Relaxed structures from a DFT study of Bi on Si's site at the 30° Shockley partial in Si (Fd-3m)

They can include metastable forms and reference structures, such as a clean host or a free molecule. Learned potentials proposed many of the starting structures, and made any amorphous part.

The defect in the perfect supercell (BiSi575, charge +1), relaxed in r2SCAN:
576
Lattice="20.0042 -18.8602 0 20.0042 18.8602 0 0 0 15.3993" pbc="T T T"
Si 20.004 -16.501 0.001
Si 22.227 -15.718 0.001
Si 15.559 -13.354 0.001
Si 22.223 -13.361 0.001
Si 17.782 -12.571 0
Si 24.445 -12.578 0.002
Si 11.113 -10.213 0
Si 17.78 -10.214 0
Si 24.44 -10.22 0.002
Si 13.336 -9.429 0
Si 20.002 -9.43 0
Si 26.663 -9.437 0.005
Si 13.336 -7.072 0
Si 19.999 -7.074 0
Si 26.629 -7.078 0.016
Si 8.892 -6.286 0
Si 15.558 -6.287 0
Si 22.22 -6.286 0.001
Si 28.84 -6.279 0.042
Si 8.892 -3.929 0
Si 15.558 -3.93 0
Si 22.222 -3.929 0
Si 35.568 -3.92 0.011
Si 4.448 -3.143 0
Si 11.114 -3.144 0
Si 17.781 -3.145 0
Si 24.444 -3.141 0.002
Si 31.093 -3.093 0.041
Si 4.446 -0.786 0
Si 11.114 -0.788 0
Si 17.782 -0.789 0
Si 24.447 -0.784 0
Si 37.789 -0.781 0.002
Si 31.107 -0.742 0.016
Si 0.004 0.002 0.001
Si 6.669 -0.002 0
Si 13.336 -0.003 0
Si 20.003 -0.001 0
Si 26.668 0.005 0.001
Si 33.343 0.012 0.005
Si 6.667 2.355 0.001
Si 13.337 2.354 0
Si 20.006 2.356 0
Si 26.671 2.362 0
Si 33.341 2.369 0.002
Si 8.89 3.138 0.001
Si 15.561 3.136 -0.001
Si 22.227 3.143 0
Si 35.565 3.15 0.001
Si 28.892 3.151 0.001
Si 8.887 5.494 0.002
Si 15.564 5.492 0.001
Si 22.229 5.5 0
Si 28.894 5.507 0
Si 11.113 6.277 0.001
Si 17.785 6.281 0.001
Si 24.451 6.288 0
Si 31.117 6.29 0
Si 11.107 8.636 0.012
Si 17.791 8.638 0.004
Si 24.452 8.645 0
Si 13.351 9.366 0.024
Si 20.011 9.428 0.001
Si 26.674 9.432 0
Si 20.013 11.785 0.001
Si 26.675 11.789 0
Si 15.622 12.58 0.024
Si 22.234 12.574 0
Si 22.23 14.931 0
Si 17.79 15.721 0.001
Si 13.462 11.697 0.212
Si 18.894 -15.715 1.926
Si 18.891 -13.358 1.926
Si 25.558 -13.362 1.926
Si 14.447 -12.57 1.926
Si 21.113 -12.574 1.926
Si 14.447 -10.213 1.925
Si 21.11 -10.218 1.926
Si 27.776 -10.222 1.928
Si 10.003 -9.428 1.925
Si 16.669 -9.429 1.925
Si 23.332 -9.432 1.927
Si 10.003 -7.071 1.924
Si 16.668 -7.072 1.925
Si 23.319 -7.075 1.931
Si 30 -7.085 1.933
Si 12.225 -6.286 1.924
Si 18.89 -6.288 1.925
Si 25.535 -6.285 1.94
Si 5.558 -3.929 1.925
Si 12.225 -3.93 1.925
Si 18.891 -3.931 1.925
Si 25.554 -3.927 1.926
Si 32.238 -3.919 1.932
Si 7.781 -3.144 1.925
Si 14.447 -3.145 1.925
Si 21.113 -3.144 1.926
Si 27.777 -3.138 1.93
Si 34.458 -3.133 1.934
Si 1.114 -0.784 1.926
Si 7.78 -0.787 1.925
Si 14.448 -0.788 1.925
Si 21.114 -0.787 1.925
Si 27.779 -0.779 1.926
Si 34.454 -0.776 1.928
Si 3.337 0 1.926
Si 10.002 -0.004 1.925
Si 16.671 -0.004 1.924
Si 23.336 0.001 1.925
Si 29.995 0.025 1.94
Si 36.678 0.005 1.927
Si 3.334 2.357 1.926
Si 10.002 2.353 1.926
Si 16.673 2.352 1.925
Si 23.338 2.358 1.925
Si 30.002 2.377 1.931
Si 36.675 2.362 1.926
Si 5.556 3.141 1.926
Si 12.225 3.136 1.925
Si 18.894 3.14 1.925
Si 25.56 3.146 1.925
Si 32.228 3.151 1.927
Si 12.226 5.493 1.928
Si 18.897 5.497 1.926
Si 25.562 5.503 1.925
Si 32.229 5.507 1.926
Si 7.777 6.281 1.927
Si 14.456 6.257 1.936
Si 21.118 6.285 1.925
Si 27.783 6.291 1.925
Si 14.466 8.608 1.95
Si 21.121 8.642 1.926
Si 27.785 8.647 1.925
Si 9.995 9.42 1.934
Si 16.68 9.422 1.929
Si 23.342 9.43 1.925
Si 16.709 11.781 1.95
Si 23.343 11.787 1.925
Si 18.921 12.575 1.935
Si 25.564 12.575 1.924
Si 18.9 14.933 1.928
Si 21.121 15.719 1.926
Si 32.218 -6.279 1.981
Si 11.113 -10.213 3.85
Si 13.335 -9.428 3.85
Si 13.334 -7.072 3.85
Si 8.893 -6.286 3.849
Si 15.556 -6.287 3.849
Si 8.892 -3.929 3.85
Si 15.558 -3.93 3.85
Si 11.114 -3.145 3.85
Si 17.78 -3.146 3.849
Si 17.782 -0.79 3.849
Si 13.336 -0.004 3.85
Si 20.003 -0.002 3.85
Si 20.006 2.355 3.85
Si 22.227 3.143 3.849
Si 22.23 5.5 3.849
Si 24.451 6.288 3.85
Si 24.453 8.645 3.85
Si 26.674 9.433 3.849
Si 26.676 11.79 3.849
Si 20.004 -16.501 3.85
Si 22.227 -15.717 3.85
Si 15.558 -13.357 3.85
Si 22.225 -13.36 3.85
Si 17.78 -12.572 3.85
Si 24.448 -12.575 3.851
Si 17.779 -10.216 3.85
Si 24.445 -10.218 3.851
Si 20 -9.431 3.851
Si 26.667 -9.432 3.852
Si 19.995 -7.074 3.852
Si 26.665 -7.075 3.851
Si 22.215 -6.286 3.855
Si 28.887 -6.285 3.853
Si 22.223 -3.929 3.85
Si 28.893 -3.928 3.85
Si 35.57 -3.927 3.854
Si 4.449 -3.142 3.85
Si 24.445 -3.141 3.852
Si 31.114 -3.136 3.853
Si 4.447 -0.785 3.85
Si 11.114 -0.788 3.85
Si 24.446 -0.784 3.851
Si 31.117 -0.778 3.851
Si 37.788 -0.783 3.851
Si 0.003 0.002 3.85
Si 6.67 -0.001 3.85
Si 26.668 0.004 3.852
Si 33.34 0.006 3.852
Si 6.668 2.356 3.85
Si 13.337 2.352 3.85
Si 26.671 2.361 3.85
Si 33.34 2.363 3.851
Si 8.891 3.14 3.85
Si 15.563 3.129 3.853
Si 35.563 3.147 3.85
Si 28.89 3.155 3.855
Si 8.889 5.497 3.851
Si 15.568 5.483 3.858
Si 28.893 5.51 3.852
Si 11.113 6.28 3.851
Si 17.787 6.28 3.852
Si 31.117 6.291 3.85
Si 11.114 8.637 3.855
Si 17.791 8.638 3.854
Si 13.337 9.421 3.854
Si 20.012 9.428 3.852
Si 13.346 11.78 3.877
Si 20.023 11.785 3.858
Si 15.567 12.576 3.855
Si 22.24 12.575 3.853
Si 22.232 14.932 3.85
Si 17.787 15.72 3.851
Si 18.893 -15.716 5.775
Si 18.891 -13.358 5.775
Si 25.559 -13.361 5.775
Si 14.446 -12.571 5.775
Si 21.114 -12.574 5.775
Si 14.446 -10.214 5.775
Si 21.112 -10.217 5.775
Si 27.78 -10.22 5.775
Si 10.002 -9.427 5.775
Si 16.668 -9.429 5.775
Si 23.334 -9.431 5.775
Si 10.003 -7.071 5.775
Si 16.664 -7.073 5.775
Si 23.332 -7.074 5.775
Si 30.003 -7.076 5.775
Si 12.224 -6.286 5.775
Si 18.884 -6.287 5.775
Si 25.555 -6.286 5.775
Si 32.224 -6.283 5.774
Si 5.559 -3.928 5.775
Si 12.225 -3.93 5.775
Si 18.89 -3.93 5.775
Si 25.558 -3.929 5.775
Si 32.231 -3.925 5.775
Si 7.781 -3.143 5.775
Si 14.447 -3.145 5.775
Si 21.112 -3.143 5.775
Si 27.78 -3.141 5.775
Si 34.453 -3.139 5.775
Si 1.114 -0.785 5.775
Si 7.78 -0.787 5.775
Si 14.448 -0.789 5.775
Si 21.113 -0.786 5.775
Si 27.782 -0.783 5.775
Si 34.453 -0.781 5.775
Si 3.336 0 5.775
Si 10.003 -0.002 5.775
Si 16.672 -0.009 5.775
Si 23.335 0.002 5.775
Si 30.003 0.006 5.775
Si 36.676 0.003 5.775
Si 16.676 2.345 5.775
Si 3.334 2.357 5.775
Si 10.002 2.354 5.775
Si 23.337 2.359 5.775
Si 30.005 2.364 5.775
Si 36.675 2.361 5.775
Si 5.557 3.142 5.775
Si 12.226 3.138 5.775
Si 18.895 3.138 5.775
Si 25.559 3.146 5.775
Si 32.228 3.148 5.775
Si 12.227 5.494 5.775
Si 18.899 5.495 5.775
Si 25.561 5.503 5.775
Si 32.228 5.505 5.775
Si 7.778 6.283 5.775
Si 14.45 6.276 5.775
Si 21.12 6.284 5.775
Si 27.781 6.295 5.775
Si 14.454 8.634 5.775
Si 21.123 8.641 5.775
Si 27.784 8.65 5.775
Si 9.998 9.427 5.775
Si 16.674 9.427 5.775
Si 23.344 9.43 5.775
Si 16.681 11.785 5.775
Si 23.351 11.787 5.775
Si 18.903 12.574 5.775
Si 25.57 12.575 5.775
Si 18.899 14.932 5.775
Si 21.121 15.718 5.775
Si 20.004 -16.501 7.699
Si 22.227 -15.717 7.699
Si 15.558 -13.357 7.699
Si 22.225 -13.36 7.699
Si 17.78 -12.572 7.699
Si 24.448 -12.575 7.699
Si 11.113 -10.212 7.7
Si 17.778 -10.216 7.699
Si 24.444 -10.218 7.699
Si 13.335 -9.428 7.7
Si 20 -9.431 7.699
Si 26.667 -9.432 7.698
Si 13.334 -7.071 7.7
Si 19.995 -7.074 7.697
Si 26.665 -7.075 7.699
Si 8.893 -6.286 7.7
Si 15.556 -6.287 7.7
Si 22.215 -6.287 7.695
Si 28.887 -6.285 7.697
Si 8.892 -3.929 7.7
Si 15.558 -3.93 7.7
Si 22.223 -3.929 7.699
Si 28.893 -3.928 7.699
Si 35.57 -3.927 7.695
Si 4.449 -3.142 7.7
Si 11.114 -3.145 7.7
Si 17.78 -3.146 7.7
Si 24.445 -3.141 7.698
Si 31.114 -3.136 7.696
Si 4.447 -0.785 7.699
Si 11.114 -0.788 7.7
Si 17.782 -0.79 7.701
Si 24.446 -0.784 7.699
Si 31.117 -0.778 7.698
Si 37.788 -0.783 7.699
Si 0.003 0.002 7.699
Si 6.67 -0.001 7.7
Si 13.336 -0.004 7.7
Si 20.003 -0.002 7.7
Si 26.668 0.004 7.698
Si 33.34 0.006 7.697
Si 6.668 2.356 7.699
Si 13.337 2.353 7.699
Si 20.006 2.355 7.7
Si 26.671 2.361 7.699
Si 33.34 2.364 7.699
Si 8.891 3.14 7.699
Si 15.563 3.129 7.696
Si 22.227 3.143 7.7
Si 35.563 3.147 7.699
Si 28.89 3.155 7.694
Si 8.89 5.497 7.699
Si 15.568 5.483 7.692
Si 22.23 5.5 7.7
Si 28.893 5.51 7.697
Si 11.113 6.28 7.698
Si 17.787 6.28 7.698
Si 24.451 6.288 7.7
Si 31.117 6.291 7.699
Si 11.114 8.637 7.695
Si 17.791 8.638 7.696
Si 24.453 8.645 7.7
Si 13.337 9.421 7.695
Si 20.012 9.428 7.698
Si 26.674 9.433 7.7
Si 13.345 11.781 7.672
Si 20.023 11.785 7.692
Si 26.676 11.79 7.701
Si 15.567 12.576 7.695
Si 22.24 12.575 7.696
Si 22.231 14.932 7.699
Si 17.787 15.72 7.698
Si 18.894 -15.715 9.624
Si 18.891 -13.358 9.624
Si 25.558 -13.362 9.624
Si 14.447 -12.57 9.624
Si 21.113 -12.574 9.624
Si 14.447 -10.213 9.624
Si 21.11 -10.218 9.624
Si 27.776 -10.222 9.621
Si 10.003 -9.428 9.625
Si 16.669 -9.429 9.624
Si 23.332 -9.432 9.622
Si 10.003 -7.071 9.625
Si 16.668 -7.072 9.624
Si 23.319 -7.075 9.618
Si 30 -7.085 9.618
Si 12.225 -6.286 9.625
Si 18.89 -6.288 9.624
Si 25.534 -6.285 9.61
Si 32.218 -6.279 9.568
Si 5.558 -3.929 9.625
Si 12.225 -3.93 9.625
Si 18.891 -3.931 9.625
Si 25.554 -3.927 9.623
Si 32.238 -3.919 9.618
Si 7.781 -3.144 9.625
Si 14.447 -3.145 9.625
Si 21.113 -3.144 9.624
Si 27.777 -3.138 9.62
Si 34.458 -3.133 9.616
Si 1.114 -0.784 9.624
Si 7.78 -0.787 9.624
Si 14.448 -0.788 9.625
Si 21.114 -0.787 9.625
Si 27.779 -0.779 9.623
Si 34.454 -0.776 9.621
Si 3.337 0 9.624
Si 10.002 -0.004 9.624
Si 16.671 -0.004 9.625
Si 23.336 0.001 9.624
Si 29.995 0.026 9.61
Si 36.678 0.005 9.623
Si 3.334 2.357 9.624
Si 10.002 2.353 9.624
Si 16.673 2.353 9.625
Si 23.338 2.358 9.625
Si 30.002 2.378 9.618
Si 36.675 2.362 9.624
Si 5.556 3.141 9.624
Si 12.225 3.137 9.624
Si 18.894 3.14 9.625
Si 25.56 3.146 9.624
Si 32.228 3.151 9.622
Si 12.226 5.493 9.622
Si 18.897 5.497 9.624
Si 25.562 5.503 9.625
Si 32.229 5.507 9.624
Si 7.777 6.281 9.623
Si 14.456 6.258 9.614
Si 21.118 6.285 9.625
Si 27.783 6.291 9.624
Si 14.466 8.608 9.6
Si 21.121 8.642 9.624
Si 27.784 8.648 9.625
Si 9.995 9.42 9.616
Si 16.68 9.422 9.621
Si 23.342 9.43 9.624
Si 16.709 11.781 9.6
Si 23.343 11.787 9.625
Si 18.921 12.575 9.615
Si 25.564 12.575 9.625
Si 18.899 14.933 9.622
Si 21.121 15.719 9.624
Si 13.463 11.697 11.337
Si 20.004 -16.501 11.549
Si 22.227 -15.718 11.549
Si 15.559 -13.354 11.549
Si 22.223 -13.361 11.549
Si 17.782 -12.571 11.549
Si 24.445 -12.578 11.548
Si 11.113 -10.213 11.55
Si 17.78 -10.214 11.549
Si 24.44 -10.22 11.548
Si 13.336 -9.429 11.549
Si 20.002 -9.43 11.549
Si 26.663 -9.437 11.545
Si 13.336 -7.072 11.55
Si 19.999 -7.074 11.549
Si 26.629 -7.077 11.533
Si 8.892 -6.286 11.55
Si 15.558 -6.287 11.55
Si 22.22 -6.286 11.549
Si 28.84 -6.279 11.508
Si 8.891 -3.929 11.55
Si 15.558 -3.93 11.549
Si 22.222 -3.929 11.549
Si 35.568 -3.92 11.538
Si 4.448 -3.143 11.55
Si 11.114 -3.144 11.55
Si 17.781 -3.145 11.549
Si 24.444 -3.141 11.548
Si 31.092 -3.093 11.508
Si 4.446 -0.786 11.549
Si 11.114 -0.787 11.55
Si 17.782 -0.789 11.549
Si 24.447 -0.784 11.549
Si 37.789 -0.781 11.548
Si 31.107 -0.742 11.533
Si 0.004 0.002 11.549
Si 6.669 -0.002 11.549
Si 13.336 -0.003 11.55
Si 20.003 -0.001 11.549
Si 26.668 0.005 11.548
Si 33.342 0.012 11.545
Si 6.667 2.355 11.549
Si 13.337 2.354 11.549
Si 20.006 2.356 11.549
Si 26.671 2.362 11.549
Si 33.341 2.369 11.548
Si 8.89 3.138 11.549
Si 22.227 3.143 11.549
Si 35.565 3.15 11.548
Si 28.892 3.151 11.549
Si 8.887 5.494 11.548
Si 15.564 5.493 11.549
Si 22.229 5.5 11.549
Si 28.894 5.508 11.549
Si 11.113 6.277 11.549
Si 17.786 6.281 11.549
Si 24.451 6.288 11.549
Si 31.117 6.29 11.549
Si 11.107 8.636 11.538
Si 17.791 8.638 11.546
Si 24.452 8.645 11.549
Si 13.351 9.366 11.526
Si 20.011 9.428 11.549
Si 26.674 9.432 11.549
Si 20.013 11.785 11.549
Si 26.675 11.789 11.55
Si 15.623 12.58 11.527
Si 22.23 14.931 11.549
Si 17.79 15.721 11.549
Si 28.882 -3.919 11.553
Si 15.561 3.136 11.55
Si 22.234 12.574 11.55
Si 18.899 -15.708 13.475
Si 18.894 -13.353 13.474
Si 25.547 -13.373 13.474
Si 14.447 -12.571 13.474
Si 21.116 -12.571 13.474
Si 14.447 -10.214 13.474
Si 21.113 -10.215 13.474
Si 27.751 -10.249 13.474
Si 10.003 -9.428 13.474
Si 16.669 -9.429 13.474
Si 23.335 -9.43 13.474
Si 29.753 -7.163 13.475
Si 10.003 -7.071 13.474
Si 16.668 -7.073 13.474
Si 23.328 -7.073 13.474
Si 12.225 -6.287 13.474
Si 18.889 -6.287 13.474
Si 25.548 -6.284 13.474
Bi 32.226 -6.287 13.474
Si 5.558 -3.928 13.475
Si 12.225 -3.93 13.474
Si 18.891 -3.931 13.474
Si 25.551 -3.927 13.474
Si 32.229 -3.662 13.474
Si 7.781 -3.143 13.475
Si 14.447 -3.145 13.475
Si 21.113 -3.143 13.474
Si 27.77 -3.133 13.474
Si 34.5 -3.095 13.475
Si 1.111 -0.787 13.475
Si 7.78 -0.786 13.474
Si 14.448 -0.788 13.474
Si 21.114 -0.786 13.474
Si 27.779 -0.776 13.474
Si 34.47 -0.744 13.474
Si 3.333 -0.003 13.475
Si 10.003 -0.002 13.475
Si 16.671 -0.005 13.474
Si 23.336 0.001 13.474
Si 30 0.013 13.474
Si 36.693 0.022 13.474
Si 3.329 2.352 13.474
Si 10.002 2.355 13.475
Si 16.673 2.352 13.474
Si 23.338 2.358 13.474
Si 30.004 2.369 13.474
Si 36.682 2.375 13.474
Si 5.551 3.133 13.474
Si 12.225 3.138 13.475
Si 18.894 3.14 13.475
Si 25.559 3.146 13.474
Si 32.228 3.149 13.474
Si 12.226 5.496 13.475
Si 18.897 5.497 13.475
Si 25.561 5.503 13.474
Si 32.229 5.506 13.474
Si 7.764 6.26 13.475
Si 14.45 6.276 13.475
Si 21.118 6.285 13.474
Si 27.783 6.291 13.474
Si 14.463 8.635 13.475
Si 21.12 8.642 13.475
Si 27.784 8.648 13.474
Si 9.973 9.367 13.475
Si 16.683 9.42 13.475
Si 23.342 9.43 13.475
Si 16.684 11.775 13.475
Si 23.344 11.788 13.474
Si 18.903 12.574 13.475
Si 25.565 12.575 13.475
Si 18.896 14.931 13.475
Si 21.118 15.717 13.475
Si 28.882 -3.919 15.396
